Relaxed structures from a DFT study of a free-standing 0.95 nm diameter [100] nanowire of IrSi (Pnma); 28 atoms per repeat

They can include metastable forms, forms that only their symmetry keeps from distorting, and reference structures, such as a clean host or a free molecule. Many lattices were held, and may come from another functional.

A wire (14 Ir and 14 Si atoms), relaxed in PBEsol:
28
Lattice="5.5489 0 0 0 21 0 0 -10.5 18.1865" pbc="T F F"
Si 4.535 3.992 4.517
Si 4.536 6.548 4.517
Si 1.048 5.259 5.474
Ir 2.768 3.67 6.088
Ir 2.769 6.842 6.096
Ir 5.479 3.476 6.627
Ir 5.479 7.033 6.636
Si 3.936 5.253 7.408
Si 3.786 2.109 7.648
Si 3.785 8.398 7.663
Si 1.722 3.542 8.284
Si 1.723 6.959 8.293
Ir 0.047 2.179 9.236
Ir 0.045 5.249 9.205
Ir 0.047 8.319 9.249
Ir 2.805 5.247 9.57
Ir 2.818 2.091 9.755
Ir 2.818 8.405 9.769
Si 4.42 3.6 10.63
Si 4.42 6.891 10.637
Si 1.024 2.012 11.365
Si 1.118 5.244 11.385
Si 1.025 8.476 11.38
Ir 2.624 3.624 12.217
Ir 2.625 6.86 12.225
Ir 5.498 3.698 12.664
Ir 5.499 6.783 12.67
Si 3.849 5.239 13.404

A wire (14 Ir and 14 Si atoms), relaxed in PBEsol:
28
Lattice="5.5489 0 0 0 21 0 0 -10.5 18.1865" pbc="T F F"
Si 4.506 3.976 4.639
Si 4.506 6.525 4.639
Si 1.051 5.25 5.628
Ir 2.739 3.601 6.186
Ir 2.739 6.899 6.186
Ir 5.472 3.432 6.724
Ir 5.472 7.068 6.724
Si 3.867 5.25 7.43
Si 3.798 2.008 7.668
Si 3.798 8.491 7.668
Si 1.698 3.45 8.435
Si 1.699 7.05 8.435
Ir 0.01 5.25 9.146
Ir 0.103 1.879 9.23
Ir 0.103 8.621 9.23
Ir 2.782 5.25 9.565
Ir 2.872 1.893 9.769
Ir 2.872 8.607 9.769
Si 4.494 3.51 10.457
Si 4.494 6.989 10.457
Si 1.078 5.25 11.307
Si 1.069 1.98 11.376
Si 1.069 8.52 11.376
Ir 2.667 3.652 12.071
Ir 2.667 6.848 12.071
Ir 5.489 3.685 12.557
Ir 5.489 6.815 12.557
Si 3.851 5.25 13.313

A wire (14 Ir and 14 Si atoms), relaxed in r2SCAN:
28
Lattice="5.5489 0 0 0 21 0 0 -10.5 18.1865" pbc="T F F"
Si 4.527 3.972 4.613
Si 4.527 6.528 4.613
Si 1.032 5.25 5.624
Ir 2.755 3.608 6.168
Ir 2.755 6.892 6.168
Ir 5.481 3.412 6.704
Ir 5.481 7.087 6.704
Si 3.865 5.25 7.424
Si 3.796 2.015 7.665
Si 3.796 8.485 7.665
Si 1.698 3.437 8.417
Si 1.698 7.063 8.417
Ir 0.107 1.871 9.238
Ir 5.504 5.25 9.177
Ir 0.107 8.629 9.238
Ir 2.727 5.25 9.546
Ir 2.878 1.893 9.766
Ir 2.878 8.607 9.766
Si 4.503 3.5 10.472
Si 4.503 7 10.472
Si 1.073 5.25 11.325
Si 1.072 1.974 11.389
Si 1.072 8.526 11.389
Ir 2.67 3.652 12.082
Ir 2.67 6.848 12.082
Ir 5.491 3.68 12.575
Ir 5.491 6.82 12.575
Si 3.851 5.25 13.335
